Relaxed surfaces of Hg3ZnS4 (P-43m)

Miller indices refer to the conventional cell with roughly a = 5.9 Å. A slab's termination, or an adsorbate's site, needn't be the most stable one. Unless it was free, the lattice is the bulk crystal's, which may come from another functional.

A (100) slab (9 Hg, 12 S and 3 Zn atoms), relaxed in r2SCAN+rVV10:
24
Lattice="5.7574 0 0 0 5.7574 0 0 0 31.4122" pbc="T T F"
Hg 2.879 0 8.266
S 4.63 1.515 8.505
S 1.127 4.242 8.505
Zn 0 0 9.943
Hg 2.879 2.879 9.89
S 1.393 1.322 11.301
S 4.364 4.435 11.301
Hg 0 2.879 12.736
Hg 2.879 0 12.92
S 4.44 1.38 14.356
S 1.317 4.378 14.356
Zn 0 0 15.706
Hg 2.879 2.879 15.706
S 1.38 1.317 17.056
S 4.378 4.44 17.056
Hg 0 2.879 18.492
Hg 2.879 0 18.676
S 4.435 1.393 20.112
S 1.322 4.364 20.112
Zn 0 0 21.469
Hg 2.879 2.879 21.522
S 1.515 1.127 22.907
S 4.242 4.63 22.907
Hg 0 2.879 23.146

A (110) slab (9 Hg, 12 S and 3 Zn atoms), relaxed in r2SCAN+rVV10 with the first 8 atoms held:
24
Lattice="5.7574 0 0 0 8.1422 0 0 0 24.4453" pbc="T T F"
Hg 0 0 11.141
S 4.408 2.163 11.141
Zn 0 4.071 11.141
S 4.408 5.979 11.141
S 1.349 4.071 13.049
Hg 2.879 2.036 13.177
Hg 2.879 6.107 13.177
S 1.349 0 13.304
S 4.381 1.865 6.894
S 4.381 6.277 6.894
Hg 5.321 4.071 7.446
Zn 5.46 0 7.611
S 1.445 0 9.042
Hg 2.96 2.087 8.983
Hg 2.96 6.056 8.983
S 1.38 4.071 9.246
S 4.459 1.932 15.188
S 4.459 6.21 15.188
Zn 0.024 0 15.267
Hg 0.135 4.071 15.349
Hg 2.533 1.985 16.758
Hg 2.533 6.157 16.758
S 1.166 0 17.276
S 1.434 4.071 17.505

A (310) slab (18 Hg, 24 S and 6 Zn atoms), relaxed in r2SCAN+rVV10 with the first 24 atoms held:
48
Lattice="5.7574 0 0 0 18.2065 0 0 0 27.7949" pbc="T T F"
S 1.349 0.967 11.508
Hg 0 5.462 11.622
Zn 0 14.565 11.622
S 1.349 9.957 11.736
Hg 2.879 2.731 12.532
Hg 2.879 11.834 12.532
S 4.408 16.272 12.475
S 4.408 7.397 12.589
S 1.349 13.712 13.328
Hg 0 0 13.442
Zn 0 9.103 13.442
S 1.349 4.495 13.556
S 4.408 10.81 14.296
S 4.408 1.935 14.41
Hg 2.879 6.372 14.353
Hg 2.879 15.476 14.353
S 1.349 8.25 15.149
Zn 0 3.641 15.263
Hg 0 12.745 15.263
S 1.349 17.239 15.377
S 4.408 5.348 16.116
Hg 2.879 0.91 16.173
Hg 2.879 10.014 16.173
S 4.408 14.679 16.23
S 1.084 2.682 7.943
Hg 2.836 1.171 8.178
S 4.575 18.01 8.889
Hg 2.447 4.349 9.388
S 1.246 6.434 9.563
Zn 5.701 1.662 9.754
S 1.128 15.506 9.763
Hg 2.887 13.994 10.032
S 4.412 3.461 10.604
Hg 2.818 17.223 10.7
S 4.644 12.666 10.766
Hg 2.466 7.904 11.095
Hg 5.279 7.512 16.76
S 1.526 3.011 16.971
Zn 5.713 16.445 17.088
S 1.338 11.825 17.239
Hg 5.748 1.463 17.768
Hg 2.76 13.854 17.996
S 4.213 17.944 18.099
S 4.206 9.152 18.217
Zn 5.268 11.101 18.392
S 1.434 15.854 18.871
Hg 5.66 14.25 19.583
S 4.156 12.497 19.846

A (310) slab (27 Hg, 36 S and 9 Zn atoms), relaxed in r2SCAN+rVV10 with the first 24 atoms held:
72
Lattice="5.7574 0 0 0 18.2065 0 0 0 33.2569" pbc="T T F"
S 4.408 10.81 14.296
S 4.408 1.935 14.41
Hg 2.879 6.372 14.353
Hg 2.879 15.476 14.353
S 1.349 8.25 15.149
Zn 0 3.641 15.263
Hg 0 12.745 15.263
S 1.349 17.239 15.377
S 4.408 5.348 16.116
Hg 2.879 0.91 16.173
Hg 2.879 10.014 16.173
S 4.408 14.679 16.23
S 1.349 2.788 16.97
Hg 0 7.283 17.084
Zn 0 16.386 17.084
S 1.349 11.777 17.198
S 4.408 18.092 17.937
Hg 2.879 4.552 17.994
Hg 2.879 13.655 17.994
S 4.408 9.217 18.051
S 1.349 15.533 18.79
Hg 0 1.821 18.904
Zn 0 10.924 18.904
S 1.349 6.315 19.018
S 1.072 2.762 8.002
Hg 2.821 1.239 8.217
S 4.564 18.071 8.905
Hg 2.466 4.41 9.43
S 1.332 6.545 9.563
Zn 5.69 1.711 9.8
S 1.114 15.508 9.801
Hg 2.881 14.006 10.049
S 4.382 3.483 10.688
S 4.649 12.658 10.723
Hg 2.824 17.22 10.706
Hg 2.487 8.053 11.189
S 1.363 0.98 11.514
Hg 5.727 5.543 11.46
S 1.152 10.075 11.58
Zn 0.025 14.506 11.674
Hg 2.935 11.623 12.387
S 4.404 16.256 12.479
S 4.436 7.423 12.591
Hg 2.809 2.76 12.659
S 1.427 13.654 13.335
Zn 0.073 9.202 13.421
Hg 5.752 18.182 13.431
S 1.272 4.558 13.512
S 4.297 12.516 19.809
Hg 2.87 17.322 19.822
S 4.454 3.787 19.88
Hg 3.08 7.983 19.877
S 1.394 9.972 20.531
Hg 5.688 14.439 20.554
S 1.355 0.883 20.839
Zn 0.067 5.543 20.796
Hg 2.883 2.818 21.644
S 4.434 16.433 21.647
S 4.328 6.998 21.802
Hg 2.797 11.591 21.836
Hg 5.381 9.191 22.121
Zn 5.707 0.016 22.508
S 1.529 4.84 22.524
S 1.318 13.58 22.59
Hg 5.74 3.253 23.238
Hg 2.735 15.606 23.352
S 4.208 1.519 23.52
S 4.329 10.833 23.674
Zn 5.28 12.857 23.785
S 1.421 17.589 24.286
Hg 5.639 15.983 24.973
S 4.13 14.228 25.218

A (211) slab (15 Hg, 20 S and 5 Zn atoms), relaxed in r2SCAN+rVV10 with the first 13 atoms held:
40
Lattice="8.1422 0 0 0 9.9721 0 0 0 25.9659" pbc="T T F"
Hg 2.036 3.324 11.771
Hg 6.107 3.324 11.771
S 1.908 5.869 11.845
S 6.234 5.869 11.845
S 4.071 9.193 12.799
Zn 0 6.648 12.946
Hg 4.071 6.648 12.946
S 0 8.985 12.946
Hg 2.036 0 14.121
Hg 6.107 0 14.121
S 2.163 2.545 14.195
S 5.979 2.545 14.195
S 0 5.869 15.149
S 6.312 2.759 7.021
S 0.162 5.754 8.046
S 4.075 5.942 7.955
Hg 6.2 0.735 8.128
Zn 7.778 3.648 8.527
Hg 4.281 3.729 8.747
Hg 6.22 6.435 9.21
S 2.295 9.265 9.168
Hg 2.076 6.727 9.388
S 6.085 9.012 9.726
S 0.015 2.471 10.456
S 4.07 2.218 10.619
Hg 0.405 9.773 10.602
Zn 4.017 9.771 10.562
Zn 4.036 3.374 15.348
S 4.248 5.685 15.303
Hg 0.045 3.26 15.423
Hg 2.241 6.878 15.945
S 6.205 8.979 16.505
S 1.991 9.228 16.628
Zn 8.086 0.179 17.017
Hg 6.573 6.271 16.984
Hg 4.567 0.611 17.134
S 3.747 2.744 17.566
S 0.037 2.289 17.769
Hg 6.164 3.553 18.398
S 5.701 5.814 19.118

A (211) slab (24 Hg, 32 S and 8 Zn atoms), relaxed in r2SCAN+rVV10 with the first 12 atoms held:
64
Lattice="8.1422 0 0 0 9.9721 0 0 0 33.0172" pbc="T T F"
S 0 5.869 15.149
Hg 0 3.324 15.297
Zn 4.071 3.324 15.297
S 4.071 5.661 15.297
Hg 2.036 6.648 16.472
Hg 6.107 6.648 16.472
S 1.908 9.193 16.545
S 6.234 9.193 16.545
S 4.071 2.545 17.5
Zn 0 0 17.647
Hg 4.071 0 17.647
S 0 2.337 17.647
S 6.297 2.801 7.112
S 3.961 5.866 7.879
S 0.218 5.764 8.016
Hg 6.214 0.779 8.225
Zn 7.785 3.685 8.589
Hg 6.172 6.576 8.727
Hg 4.249 3.746 8.893
S 2.276 9.358 9.19
Hg 2.08 6.837 9.38
S 6.077 8.981 9.74
S 0.056 2.432 10.459
Zn 4.025 9.81 10.609
S 4.123 2.25 10.762
Hg 0.475 9.628 10.774
S 6.323 5.904 11.632
Hg 1.98 3.43 11.76
S 1.963 5.946 11.815
Hg 6.277 3.392 11.855
S 3.985 9.096 12.819
Hg 4.248 6.482 12.879
Zn 8.139 6.606 12.922
S 8.082 8.968 13.06
Hg 2.02 0.042 14.147
Hg 5.941 9.967 14.121
S 5.979 2.536 14.214
S 2.164 2.567 14.177
Hg 6.116 3.41 18.731
Hg 2.059 3.235 18.913
S 2.248 5.821 18.87
S 6.049 5.924 18.926
S 0.022 9.151 19.832
Hg 0.141 6.583 20.028
Zn 4.087 6.662 20.008
S 4.149 8.993 20.013
Hg 2.085 0.064 21.04
Hg 6.216 0.046 21.207
S 6.07 2.57 21.156
S 1.857 2.573 21.326
Zn 7.952 3.337 22.243
S 4.361 5.809 22.2
S 0.285 5.611 22.389
Hg 4.165 3.221 22.742
Hg 6.618 7.061 23.032
S 2.233 8.981 23.469
S 6.226 9.333 23.711
Zn 4.138 0.159 24.035
Hg 2.919 6.257 24.049
Hg 0.956 0.861 24.242
S 7.535 2.626 24.526
S 3.607 2.177 24.853
Hg 0.779 4.289 25.458
S 1.98 6.119 26.21
